Relaxed surfaces of Pd9Te4 (P21/c)

Miller indices refer to the conventional cell with roughly a = 7.5 Å, b = 13.9 Å, c = 8.8 Å, beta = 92.0°. A slab's termination, or an adsorbate's site, needn't be the most stable one. Unless it was free, the lattice is the bulk crystal's, which may come from another functional.

A (110) slab with H added as an adsorbate (HPd72Te32), relaxed in RPBE with the first 52 atoms held:
105
Lattice="9.1146 0 0 0.2118 16.2231 0 0 0 27.4664" pbc="T T F"
Te 1.015 2.314 6.116
Pd 2.998 4.021 6.372
Te 5.76 10.836 6.351
Pd 3.416 1.154 6.479
Te 5.452 2.962 6.616
Te 3.235 6.74 6.751
Pd 8.248 11.6 7.015
Pd 6.045 13.47 6.981
Te 7.727 6.728 7.07
Pd 0.83 8.236 7.075
Pd 3.63 12.138 7.233
Pd 6.066 0.506 7.331
Pd 8.006 2.895 7.498
Pd 0.736 5.289 7.589
Te 3.655 14.802 7.559
Te 8.191 14.862 7.643
Pd 1.08 0.13 7.81
Pd 3.887 9.336 7.787
Te 1.476 10.733 7.797
Pd 7.196 9.173 7.954
Pd 1.258 13.418 8.206
Pd 5.417 7.068 8.527
Pd 1.564 2.77 8.782
Pd 3.77 4.77 8.908
Pd 3.673 0.883 9.247
Pd 2.295 7.233 9.161
Pd 5.679 2.806 9.283
Pd 7.728 12.852 9.375
Pd 5.755 14.959 9.399
Pd 7.891 0.81 9.522
Pd 8.304 6.62 9.868
Pd 3.018 11.565 10.032
Pd 5.718 10.412 10.124
Pd 8.229 3.67 10.191
Pd 2.963 14.621 10.306
Te 1.408 4.982 10.375
Te 5.965 5.291 10.54
Te 8.247 9.229 10.547
Te 1.39 0.854 10.752
Te 3.379 8.946 10.788
Te 5.637 0.811 11.121
Te 0.828 12.891 11.07
Te 5.385 12.938 11.095
Pd 3.361 2.989 11.183
Pd 5.993 7.9 11.436
Pd 3.672 6.174 11.527
Pd 7.575 14.538 11.618
Pd 1.129 7.476 11.778
Pd 7.681 11.533 11.947
Pd 8.166 1.119 12.339
Pd 6.203 3.258 12.255
Pd 1.408 10.494 12.321
Pd 7.949 5.731 12.649
Pd 1.155 15.033 12.646
Pd 3.231 12.919 12.756
Pd 5.057 10.48 12.926
Pd 1.652 4.748 13.073
Pd 1.745 1.731 13.262
Pd 8.007 8.812 13.264
Pd 3.254 8.318 13.586
Pd 6.057 13.142 13.749
Te 3.598 15.417 13.79
Te 8.5 3.302 13.943
Te 3.928 3.479 13.864
Te 5.685 7.114 14.039
Te 7.967 15.37 14.194
Pd 0.797 12.513 14.289
Te 0.934 7.087 14.387
Pd 6.416 1.668 14.733
Te 3.129 10.971 14.686
Te 7.638 11.127 14.674
Pd 6.351 4.675 14.925
Pd 3.293 5.82 15.33
Pd 0.777 9.662 15.325
Pd 3.619 1.364 15.398
Pd 1.392 15.988 15.352
Pd 5.774 9.337 15.495
Pd 5.596 15.3 15.526
Pd 1.48 3.257 15.681
Pd 3.173 13.544 15.74
Pd 7.934 13.459 16.059
Pd 3.173 8.567 16.605
Pd 7.967 2.879 16.761
Pd 5.457 6.742 16.869
Pd 7.937 16.177 16.91
Pd 1.089 6.642 17.035
Pd 4.093 11.191 17.241
Pd 7.89 8.245 17.296
Te 5.511 1.332 17.416
Pd 1.061 11.864 17.401
H 5.72 11.948 17.398
Te 7.79 5.465 17.524
Pd 7.273 11.02 17.517
Te 0.905 1.273 17.63
Pd 5.522 3.987 17.569
Pd 3.585 15.815 17.559
Pd 5.67 13.651 17.766
Pd 0.973 14.689 17.827
Pd 3.154 2.553 17.965
Te 3.242 5.245 18.064
Te 1.049 9.29 18.089
Te 5.456 9.054 18.244
Pd 0.829 4.106 18.349
Te 3.125 13.352 18.583
Te 8.119 13.265 18.79

A (110) slab with H added as an adsorbate (HPd72Te32), relaxed in RPBE with the first 52 atoms held:
105
Lattice="9.1146 0 0 0.2118 16.2231 0 0 0 27.4664" pbc="T T F"
Te 1.015 2.314 6.116
Pd 2.998 4.021 6.372
Te 5.76 10.836 6.351
Pd 3.416 1.154 6.479
Te 5.452 2.962 6.616
Te 3.235 6.74 6.751
Pd 8.248 11.6 7.015
Pd 6.045 13.47 6.981
Te 7.727 6.728 7.07
Pd 0.83 8.236 7.075
Pd 3.63 12.138 7.233
Pd 6.066 0.506 7.331
Pd 8.006 2.895 7.498
Pd 0.736 5.289 7.589
Te 3.655 14.802 7.559
Te 8.191 14.862 7.643
Pd 1.08 0.13 7.81
Pd 3.887 9.336 7.787
Te 1.476 10.733 7.797
Pd 7.196 9.173 7.954
Pd 1.258 13.418 8.206
Pd 5.417 7.068 8.527
Pd 1.564 2.77 8.782
Pd 3.77 4.77 8.908
Pd 3.673 0.883 9.247
Pd 2.295 7.233 9.161
Pd 5.679 2.806 9.283
Pd 7.728 12.852 9.375
Pd 5.755 14.959 9.399
Pd 7.891 0.81 9.522
Pd 8.304 6.62 9.868
Pd 3.018 11.565 10.032
Pd 5.718 10.412 10.124
Pd 8.229 3.67 10.191
Pd 2.963 14.621 10.306
Te 1.408 4.982 10.375
Te 5.965 5.291 10.54
Te 8.247 9.229 10.547
Te 1.39 0.854 10.752
Te 3.379 8.946 10.788
Te 5.637 0.811 11.121
Te 0.828 12.891 11.07
Te 5.385 12.938 11.095
Pd 3.361 2.989 11.183
Pd 5.993 7.9 11.436
Pd 3.672 6.174 11.527
Pd 7.575 14.538 11.618
Pd 1.129 7.476 11.778
Pd 7.681 11.533 11.947
Pd 8.166 1.119 12.339
Pd 6.203 3.258 12.255
Pd 1.408 10.494 12.321
Pd 7.997 5.714 12.551
Pd 1.118 15.035 12.675
Pd 3.18 12.98 12.782
Pd 5.024 10.562 12.877
Pd 1.669 4.698 13.088
Pd 1.776 1.702 13.295
Pd 8.187 8.724 13.286
Pd 3.309 8.339 13.496
Pd 5.976 13.332 13.675
Te 3.972 3.475 13.798
Te 8.534 3.282 13.883
Te 3.484 15.533 13.914
Te 5.79 7.237 14.041
Te 7.928 15.367 14.228
Te 1.171 6.983 14.471
Te 7.881 11.045 14.602
Pd 0.92 12.573 14.64
Pd 6.37 4.697 14.686
Te 3.067 10.931 14.658
Pd 6.57 1.727 14.881
Pd 3.616 5.833 15.111
Pd 1.26 15.976 15.432
Pd 3.656 1.543 15.508
Pd 0.887 9.457 15.57
Pd 5.458 11.45 15.621
Pd 5.567 15.414 15.611
Pd 3.487 13.477 15.71
Pd 1.091 2.754 15.862
Pd 6.687 8.87 15.859
Pd 7.605 13.357 16.053
Pd 5.097 3.852 17.028
Pd 3.787 9.531 16.962
Te 7.401 5.235 17.101
Pd 7.999 15.932 17.146
Pd 2.195 7.215 17.223
Pd 5.205 6.836 17.336
Pd 0.997 13.818 17.294
Pd 7.762 2.616 17.374
Pd 8.135 10.77 17.541
Pd 3.225 15.878 17.534
Te 5.399 1.156 17.617
Pd 0.804 4.757 17.828
Pd 8.431 7.702 17.766
Te 0.748 1.085 17.981
H 0.707 6.546 17.992
Pd 2.861 2.606 18.075
Te 1.309 9.535 18.268
Pd 5.545 11.797 18.282
Pd 5.727 14.648 18.321
Te 3.387 13.352 18.423
Te 6.022 9.163 18.464
Te 3.372 5.194 18.579
Te 7.914 13.22 18.731

A (110) slab with O added as an adsorbate (OPd72Te32), relaxed in RPBE with the first 52 atoms held:
105
Lattice="9.1146 0 0 0.2118 16.2231 0 0 0 27.4664" pbc="T T F"
Te 1.015 2.314 6.116
Pd 2.998 4.021 6.372
Te 5.76 10.836 6.351
Pd 3.416 1.154 6.479
Te 5.452 2.962 6.616
Te 3.235 6.74 6.751
Pd 8.248 11.6 7.015
Pd 6.045 13.47 6.981
Te 7.727 6.728 7.07
Pd 0.83 8.236 7.075
Pd 3.63 12.138 7.233
Pd 6.066 0.506 7.331
Pd 8.006 2.895 7.498
Pd 0.736 5.289 7.589
Te 3.655 14.802 7.559
Te 8.191 14.862 7.643
Pd 1.08 0.13 7.81
Pd 3.887 9.336 7.787
Te 1.476 10.733 7.797
Pd 7.196 9.173 7.954
Pd 1.258 13.418 8.206
Pd 5.417 7.068 8.527
Pd 1.564 2.77 8.782
Pd 3.77 4.77 8.908
Pd 3.673 0.883 9.247
Pd 2.295 7.233 9.161
Pd 5.679 2.806 9.283
Pd 7.728 12.852 9.375
Pd 5.755 14.959 9.399
Pd 7.891 0.81 9.522
Pd 8.304 6.62 9.868
Pd 3.018 11.565 10.032
Pd 5.718 10.412 10.124
Pd 8.229 3.67 10.191
Pd 2.963 14.621 10.306
Te 1.408 4.982 10.375
Te 5.965 5.291 10.54
Te 8.247 9.229 10.547
Te 1.39 0.854 10.752
Te 3.379 8.946 10.788
Te 5.637 0.811 11.121
Te 0.828 12.891 11.07
Te 5.385 12.938 11.095
Pd 3.361 2.989 11.183
Pd 5.993 7.9 11.436
Pd 3.672 6.174 11.527
Pd 7.575 14.538 11.618
Pd 1.129 7.476 11.778
Pd 7.681 11.533 11.947
Pd 8.166 1.119 12.339
Pd 6.203 3.258 12.255
Pd 1.408 10.494 12.321
Pd 1.151 15.037 12.623
Pd 7.954 5.712 12.654
Pd 3.189 12.937 12.692
Pd 5.035 10.409 12.912
Pd 1.702 4.76 13.092
Pd 1.775 1.717 13.249
Pd 8.091 8.819 13.232
Pd 3.198 8.314 13.593
Te 3.635 15.586 13.635
Pd 5.947 13.044 13.795
Te 8.539 3.299 13.933
Te 3.972 3.513 13.877
Te 5.625 7.009 13.976
Te 8.017 15.33 14.222
Te 0.923 7.057 14.381
Pd 0.814 12.645 14.455
Te 3.053 10.98 14.587
Pd 6.521 1.671 14.752
Te 7.743 11.166 14.756
Pd 6.393 4.673 15.008
Pd 6.083 9.174 15.329
Pd 1.432 15.99 15.321
Pd 3.715 1.385 15.384
Pd 3.416 5.906 15.383
Pd 0.801 9.577 15.407
Pd 3.382 13.665 15.462
Pd 5.614 15.353 15.486
Pd 1.603 3.262 15.609
Pd 7.573 13.454 16.199
Pd 4.949 11.54 16.296
Pd 3.448 8.895 16.51
Pd 8.075 2.899 16.77
Pd 5.521 6.904 17.039
Pd 8.255 16.156 16.989
Pd 1.353 6.947 17.07
Pd 1.15 13.861 17.18
Te 7.937 5.626 17.276
Te 5.698 1.426 17.383
Pd 8.8 11.266 17.427
Pd 8.015 8.397 17.497
Pd 3.391 15.867 17.49
Te 1.105 1.445 17.561
Pd 5.783 4.132 17.818
Pd 3.383 2.69 17.924
Te 5.662 9.519 18.046
Pd 1.002 4.324 18.118
Te 3.456 5.376 18.123
Te 3.834 13.307 18.126
Te 1.34 9.364 18.165
Pd 6.047 14.963 18.284
Pd 6.261 12.181 18.566
Te 8.481 14.214 19
O 8.264 12.246 19.37

A (110) slab with O added as an adsorbate (OPd72Te32), relaxed in RPBE with the first 52 atoms held:
105
Lattice="9.1146 0 0 0.2118 16.2231 0 0 0 27.4664" pbc="T T F"
Te 1.015 2.314 6.116
Pd 2.998 4.021 6.372
Te 5.76 10.836 6.351
Pd 3.416 1.154 6.479
Te 5.452 2.962 6.616
Te 3.235 6.74 6.751
Pd 8.248 11.6 7.015
Pd 6.045 13.47 6.981
Te 7.727 6.728 7.07
Pd 0.83 8.236 7.075
Pd 3.63 12.138 7.233
Pd 6.066 0.506 7.331
Pd 8.006 2.895 7.498
Pd 0.736 5.289 7.589
Te 3.655 14.802 7.559
Te 8.191 14.862 7.643
Pd 1.08 0.13 7.81
Pd 3.887 9.336 7.787
Te 1.476 10.733 7.797
Pd 7.196 9.173 7.954
Pd 1.258 13.418 8.206
Pd 5.417 7.068 8.527
Pd 1.564 2.77 8.782
Pd 3.77 4.77 8.908
Pd 3.673 0.883 9.247
Pd 2.295 7.233 9.161
Pd 5.679 2.806 9.283
Pd 7.728 12.852 9.375
Pd 5.755 14.959 9.399
Pd 7.891 0.81 9.522
Pd 8.304 6.62 9.868
Pd 3.018 11.565 10.032
Pd 5.718 10.412 10.124
Pd 8.229 3.67 10.191
Pd 2.963 14.621 10.306
Te 1.408 4.982 10.375
Te 5.965 5.291 10.54
Te 8.247 9.229 10.547
Te 1.39 0.854 10.752
Te 3.379 8.946 10.788
Te 5.637 0.811 11.121
Te 0.828 12.891 11.07
Te 5.385 12.938 11.095
Pd 3.361 2.989 11.183
Pd 5.993 7.9 11.436
Pd 3.672 6.174 11.527
Pd 7.575 14.538 11.618
Pd 1.129 7.476 11.778
Pd 7.681 11.533 11.947
Pd 8.166 1.119 12.339
Pd 6.203 3.258 12.255
Pd 1.408 10.494 12.321
Pd 7.963 5.707 12.645
Pd 1.14 15.013 12.632
Pd 3.191 12.921 12.727
Pd 4.98 10.448 12.858
Pd 1.695 4.769 13.067
Pd 8.068 8.825 13.233
Pd 1.743 1.715 13.276
Pd 3.246 8.278 13.585
Te 3.59 15.508 13.695
Te 3.944 3.508 13.838
Pd 5.958 13.051 13.788
Te 8.553 3.321 13.939
Te 5.714 7.054 14.024
Te 8.017 15.363 14.204
Te 0.942 7.042 14.406
Pd 0.956 12.575 14.581
Te 7.777 11.226 14.692
Pd 6.59 1.674 14.819
Te 3.264 10.975 14.757
Pd 6.283 4.585 14.861
Pd 0.907 9.606 15.222
Pd 3.712 1.388 15.348
Pd 6.053 9.293 15.336
Pd 1.397 15.912 15.343
Pd 3.41 5.913 15.372
Pd 5.643 15.373 15.458
Pd 1.676 3.352 15.617
Pd 3.573 13.547 15.556
Pd 7.647 13.52 16.172
Pd 3.451 8.777 16.511
Pd 8.15 3.192 16.681
Pd 5.709 6.757 16.798
Pd 4.984 11.413 16.823
Pd 7.991 0.051 17.038
Pd 1.304 6.851 17.101
Pd 1.298 13.742 17.211
Pd 8.025 8.417 17.284
Pd 8.872 11.282 17.271
Te 5.627 1.373 17.369
Te 1.067 1.512 17.503
Pd 3.324 15.908 17.471
Pd 5.773 4.079 17.633
Pd 3.39 2.654 17.939
Te 7.959 5.684 17.977
Te 3.496 5.363 18.082
Te 1.312 9.354 18.063
Pd 1.088 4.258 18.241
Te 5.657 9.219 18.167
Pd 5.935 14.967 18.236
Te 3.787 13.398 18.269
Pd 6.7 12.267 18.779
Te 8.431 14.185 18.807
O 6.327 10.456 19.581

A (110) slab with O added as an adsorbate (OPd72Te32), relaxed in RPBE with the first 52 atoms held:
105
Lattice="9.1146 0 0 0.2118 16.2231 0 0 0 27.4664" pbc="T T F"
Te 1.015 2.314 6.116
Pd 2.998 4.021 6.372
Te 5.76 10.836 6.351
Pd 3.416 1.154 6.479
Te 5.452 2.962 6.616
Te 3.235 6.74 6.751
Pd 8.248 11.6 7.015
Pd 6.045 13.47 6.981
Te 7.727 6.728 7.07
Pd 0.83 8.236 7.075
Pd 3.63 12.138 7.233
Pd 6.066 0.506 7.331
Pd 8.006 2.895 7.498
Pd 0.736 5.289 7.589
Te 3.655 14.802 7.559
Te 8.191 14.862 7.643
Pd 1.08 0.13 7.81
Pd 3.887 9.336 7.787
Te 1.476 10.733 7.797
Pd 7.196 9.173 7.954
Pd 1.258 13.418 8.206
Pd 5.417 7.068 8.527
Pd 1.564 2.77 8.782
Pd 3.77 4.77 8.908
Pd 3.673 0.883 9.247
Pd 2.295 7.233 9.161
Pd 5.679 2.806 9.283
Pd 7.728 12.852 9.375
Pd 5.755 14.959 9.399
Pd 7.891 0.81 9.522
Pd 8.304 6.62 9.868
Pd 3.018 11.565 10.032
Pd 5.718 10.412 10.124
Pd 8.229 3.67 10.191
Pd 2.963 14.621 10.306
Te 1.408 4.982 10.375
Te 5.965 5.291 10.54
Te 8.247 9.229 10.547
Te 1.39 0.854 10.752
Te 3.379 8.946 10.788
Te 5.637 0.811 11.121
Te 0.828 12.891 11.07
Te 5.385 12.938 11.095
Pd 3.361 2.989 11.183
Pd 5.993 7.9 11.436
Pd 3.672 6.174 11.527
Pd 7.575 14.538 11.618
Pd 1.129 7.476 11.778
Pd 7.681 11.533 11.947
Pd 8.166 1.119 12.339
Pd 6.203 3.258 12.255
Pd 1.408 10.494 12.321
Pd 7.973 5.714 12.629
Pd 1.139 15.093 12.582
Pd 3.172 12.972 12.741
Pd 4.836 10.38 12.793
Pd 1.657 4.656 13.037
Pd 8.027 8.76 13.225
Pd 1.808 1.69 13.271
Pd 3.171 8.229 13.725
Te 3.539 15.575 13.734
Te 3.966 3.426 13.833
Pd 5.888 12.877 13.855
Te 8.484 3.253 13.968
Te 5.678 7.1 13.977
Te 7.98 15.276 14.241
Pd 0.654 12.811 14.287
Te 0.952 6.872 14.435
Pd 6.421 1.624 14.645
Te 7.797 11.103 14.617
Te 3.125 11.026 14.697
Pd 6.464 4.769 14.932
Pd 0.735 9.409 15.332
Pd 5.915 9.352 15.315
Pd 5.548 15.247 15.392
Pd 1.295 16.001 15.358
Pd 3.726 1.434 15.536
Pd 3.157 5.398 15.462
Pd 3.213 13.623 15.586
Pd 1.37 2.978 15.72
Pd 7.633 13.31 16.24
Pd 3.335 9.175 16.654
Pd 5.021 11.681 16.736
Pd 7.834 2.858 16.763
Pd 5.226 6.827 16.811
Pd 1.524 11.642 16.882
Pd 7.776 16.197 16.859
Pd 5.143 3.73 17.094
Pd 1.526 7.077 17.067
Pd 7.89 7.902 17.261
Pd 7.845 10.728 17.401
Pd 0.795 14.367 17.509
Pd 3.223 15.886 17.577
Te 0.677 1.194 17.708
Te 7.331 5.322 17.713
Te 5.298 1.098 17.756
Pd 0.724 4.537 17.87
Pd 5.615 14.424 17.988
Pd 2.86 2.583 18.114
Te 5.629 9.236 18.062
Te 3.243 5.288 18.244
Te 0.918 9.36 18.225
Te 3.22 13.272 18.287
Te 7.408 12.843 18.943
O 9.066 13.75 19.332
